Relaxed surfaces of Pt5Sn2 (P4/mmm)

Miller indices refer to the conventional cell with roughly a = 4.1 Å, c = 7.6 Å. A slab's termination, or an adsorbate's site, needn't be the most stable one. Unless it was free, the lattice is the bulk crystal's, which may come from another functional.

A (112) slab (20 Pt and 8 Sn atoms), relaxed in RPBE:
28
Lattice="5.7797 0 0 0 9.6305 0 0 0 21.3257" pbc="T T F"
Sn 2.89 1.226 7.127
Sn 2.89 6.046 7.085
Pt 1.396 3.651 7.246
Pt 4.383 3.651 7.246
Pt 0 6.102 7.176
Pt 1.471 8.493 7.305
Pt 4.308 8.493 7.305
Pt 1.45 1.841 9.391
Pt 4.329 1.841 9.391
Sn 0 4.433 9.538
Sn 0 9.172 9.504
Pt 2.89 4.333 9.596
Pt 1.456 6.831 9.583
Pt 4.323 6.831 9.583
Pt 1.434 0.29 11.742
Pt 4.346 0.29 11.742
Pt 0 2.788 11.73
Sn 2.89 2.688 11.788
Sn 2.89 7.579 11.822
Pt 1.44 5.28 11.935
Pt 4.34 5.28 11.935
Pt 1.419 8.259 14.02
Pt 4.361 8.259 14.02
Pt 1.493 3.47 14.08
Pt 4.286 3.47 14.08
Pt 2.89 1.019 14.15
Sn 0 1.075 14.241
Sn 0 5.894 14.198

A (112) slab with H added as an adsorbate (1 H, 20 Pt and 8 Sn atoms), relaxed in RPBE with the first 14 atoms held:
29
Lattice="5.7797 0 0 0 9.6305 0 0 0 21.3257" pbc="T T F"
Sn 2.89 6.046 5.835
Sn 2.89 1.226 5.877
Pt 0 6.102 5.926
Pt 1.396 3.651 5.996
Pt 4.383 3.651 5.996
Pt 1.471 8.493 6.055
Pt 4.308 8.493 6.055
Pt 1.45 1.841 8.141
Pt 4.329 1.841 8.141
Pt 2.89 4.333 8.346
Sn 0 4.433 8.288
Pt 1.456 6.831 8.333
Pt 4.323 6.831 8.333
Sn 0 9.172 8.254
Pt 1.441 0.29 10.484
Pt 4.339 0.29 10.484
Sn 2.89 2.699 10.547
Pt 0 2.775 10.527
Sn 2.89 7.574 10.565
Pt 1.435 5.272 10.683
Pt 4.345 5.272 10.683
Pt 1.421 8.25 12.762
Pt 4.359 8.25 12.762
Pt 2.89 1.008 12.888
Pt 1.463 3.474 12.883
Pt 4.317 3.474 12.883
Sn 0 1.043 12.989
Sn 0 5.904 12.952
H 2.89 3.881 13.842

A (112) slab with OH added as an adsorbate (1 H, 1 O, 20 Pt and 8 Sn atoms), relaxed in RPBE with the first 14 atoms held:
30
Lattice="5.7797 0 0 0 9.6305 0 0 0 21.3257" pbc="T T F"
Sn 2.89 6.046 5.835
Sn 2.89 1.226 5.877
Pt 0 6.102 5.926
Pt 1.396 3.651 5.996
Pt 4.383 3.651 5.996
Pt 1.471 8.493 6.055
Pt 4.308 8.493 6.055
Pt 1.45 1.841 8.141
Pt 4.329 1.841 8.141
Pt 2.89 4.333 8.346
Sn 0 4.433 8.288
Pt 1.456 6.831 8.333
Pt 4.323 6.831 8.333
Sn 0 9.172 8.254
Pt 1.442 0.246 10.455
Pt 4.338 0.246 10.455
Sn 2.89 2.67 10.537
Pt 1.435 5.227 10.643
Pt 4.345 5.227 10.643
Sn 2.89 7.539 10.575
Pt 0 2.736 10.715
Pt 2.89 1.02 12.819
Pt 1.441 8.258 12.788
Pt 4.339 8.258 12.788
Pt 1.449 3.507 12.936
Pt 4.331 3.507 12.936
Sn 0 5.957 12.86
Sn 0 1.017 12.991
O 2.89 3.932 14.499
H 2.89 4.899 14.612

A (112) slab with OH added as an adsorbate (1 H, 1 O, 20 Pt and 8 Sn atoms), relaxed in RPBE with the first 14 atoms held:
30
Lattice="5.7797 0 0 0 9.6305 0 0 0 21.3257" pbc="T T F"
Sn 2.89 6.046 5.835
Sn 2.89 1.226 5.877
Pt 0 6.102 5.926
Pt 1.396 3.651 5.996
Pt 4.383 3.651 5.996
Pt 1.471 8.493 6.055
Pt 4.308 8.493 6.055
Pt 1.45 1.841 8.141
Pt 4.329 1.841 8.141
Pt 2.89 4.333 8.346
Sn 0 4.433 8.288
Pt 1.456 6.831 8.333
Pt 4.323 6.831 8.333
Sn 0 9.172 8.254
Pt 1.429 0.262 10.477
Sn 2.867 2.657 10.515
Pt 0.019 2.787 10.471
Sn 2.924 7.583 10.54
Pt 4.361 0.288 10.568
Pt 1.444 5.284 10.67
Pt 4.332 5.253 10.707
Pt 1.335 8.139 12.681
Pt 4.25 3.33 12.793
Pt 1.467 3.448 12.85
Pt 4.243 8.295 12.818
Pt 2.712 0.982 12.923
Sn 5.73 1.009 13.019
Sn 0.011 5.785 12.975
H 3.515 6.222 14.315
O 4.364 6.703 14.376

A (112) slab with OH added as an adsorbate (1 H, 1 O, 20 Pt and 8 Sn atoms), relaxed in RPBE with the first 14 atoms held:
30
Lattice="5.7797 0 0 0 9.6305 0 0 0 21.3257" pbc="T T F"
Sn 2.89 6.046 5.835
Sn 2.89 1.226 5.877
Pt 0 6.102 5.926
Pt 1.396 3.651 5.996
Pt 4.383 3.651 5.996
Pt 1.471 8.493 6.055
Pt 4.308 8.493 6.055
Pt 1.45 1.841 8.141
Pt 4.329 1.841 8.141
Pt 2.89 4.333 8.346
Sn 0 4.433 8.288
Pt 1.456 6.831 8.333
Pt 4.323 6.831 8.333
Sn 0 9.172 8.254
Pt 0 2.823 10.421
Pt 1.434 0.31 10.508
Pt 4.347 0.309 10.509
Sn 2.89 2.689 10.497
Sn 2.89 7.588 10.471
Pt 1.449 5.281 10.793
Pt 4.329 5.28 10.795
Pt 1.421 8.022 12.665
Pt 4.354 8.024 12.667
Pt 1.48 3.192 12.769
Pt 4.301 3.19 12.771
Sn 0 0.808 13.003
Pt 2.887 0.764 12.963
Sn 0 5.653 13.12
O 0.003 5.457 15.146
H 0.122 6.334 15.553
